Relaxed surfaces of Ta3B2 (P4/mbm)

Miller indices refer to the conventional cell with roughly a = 6.2 Å, c = 3.3 Å. A slab's termination, or an adsorbate's site, needn't be the most stable one. Unless it was free, the lattice is the bulk crystal's, which may come from another functional.

A (201) slab with Ta15 beyond the crystal's formula (B38Ta72), relaxed in r2SCAN:
110
Lattice="6.1831 0 0 0 18.0479 0 0 0 26.816" pbc="T T F"
Ta 4.172 0.501 7.609
Ta 5.14 5.085 7.612
Ta 4.162 9.57 7.607
Ta 4.994 14.015 7.626
Ta 0.007 2.395 7.742
Ta 3.107 6.928 7.754
Ta 6.178 11.434 7.756
Ta 3.099 15.942 7.795
Ta 2.091 4.339 8.173
Ta 1.013 8.829 8.177
Ta 2.157 13.225 8.156
Ta 1.069 17.976 8.169
B 0.799 6.389 8.349
B 2.31 1.902 8.358
B 2.303 10.883 8.361
B 5.491 0.747 9.537
B 3.796 5.254 9.539
B 5.493 9.757 9.541
B 3.765 14.261 9.564
Ta 4.181 2.837 9.707
Ta 5.108 7.342 9.715
Ta 4.182 11.854 9.717
Ta 5.027 16.374 9.724
Ta 3.08 0.284 10.042
Ta 0.016 4.784 10.033
Ta 3.085 9.29 10.035
Ta 0.019 13.82 9.985
Ta 1.067 2.228 10.375
Ta 2.031 6.733 10.369
Ta 1.066 11.241 10.378
Ta 2.024 15.765 10.356
B 2.425 4.331 10.522
B 0.676 8.842 10.527
B 2.414 13.349 10.515
B 0.662 17.846 10.49
B 5.505 3.128 11.798
B 3.772 7.639 11.804
B 5.51 12.153 11.798
B 3.755 16.661 11.8
Ta 4.188 14.255 11.945
Ta 5.083 0.723 11.955
Ta 4.194 5.234 11.958
Ta 5.088 9.741 11.964
Ta 3.092 2.673 12.28
Ta 0.006 7.183 12.284
Ta 3.093 11.696 12.291
Ta 6.178 16.21 12.274
Ta 1.99 0.112 12.61
Ta 1.096 4.623 12.614
Ta 2.002 9.134 12.616
Ta 1.089 13.644 12.601
B 0.664 2.208 12.779
B 2.429 6.719 12.783
B 0.666 11.234 12.783
B 2.42 15.742 12.76
B 3.754 1.013 14.033
B 5.519 5.523 14.037
B 5.517 14.545 14.033
B 3.763 10.037 14.056
Ta 5.087 3.108 14.202
Ta 4.193 7.62 14.206
Ta 5.094 12.135 14.215
Ta 4.181 16.645 14.2
Ta 6.177 0.548 14.532
Ta 3.091 5.059 14.536
Ta 0.005 9.57 14.542
Ta 3.09 14.084 14.525
Ta 1.989 2.498 14.858
Ta 1.101 7.008 14.861
Ta 1.995 11.524 14.871
Ta 1.095 16.039 14.852
B 2.411 0.093 15.012
B 0.678 4.603 15.018
B 2.428 9.119 15.016
B 0.673 13.627 15.018
B 3.758 3.4 16.294
B 5.521 7.933 16.326
B 3.769 12.431 16.301
B 5.507 16.938 16.289
Ta 4.152 0.999 16.447
Ta 5.116 5.503 16.441
Ta 5.117 14.539 16.438
Ta 4.159 10.015 16.46
Ta 6.167 2.948 16.783
Ta 3.103 7.447 16.774
Ta 6.164 11.96 16.831
Ta 3.098 16.489 16.781
Ta 1.075 0.389 17.101
Ta 2.002 4.895 17.109
Ta 1.156 9.406 17.092
Ta 2.001 13.926 17.099
B 2.388 2.477 17.277
B 0.692 6.985 17.279
B 2.418 11.519 17.252
B 0.69 16.022 17.275
B 5.384 1.343 18.467
B 3.873 5.83 18.458
B 3.88 14.897 18.455
Ta 4.092 3.393 18.643
Ta 5.114 7.803 18.647
Ta 5.17 16.951 18.639
Ta 4.026 12.555 18.66
Ta 3.084 9.837 19.021
Ta 3.076 0.804 19.062
Ta 6.176 5.337 19.074
Ta 0.005 14.345 19.06
Ta 1.044 2.647 19.204
Ta 2.011 7.231 19.207
Ta 1.19 11.765 19.19
Ta 2.021 16.21 19.209
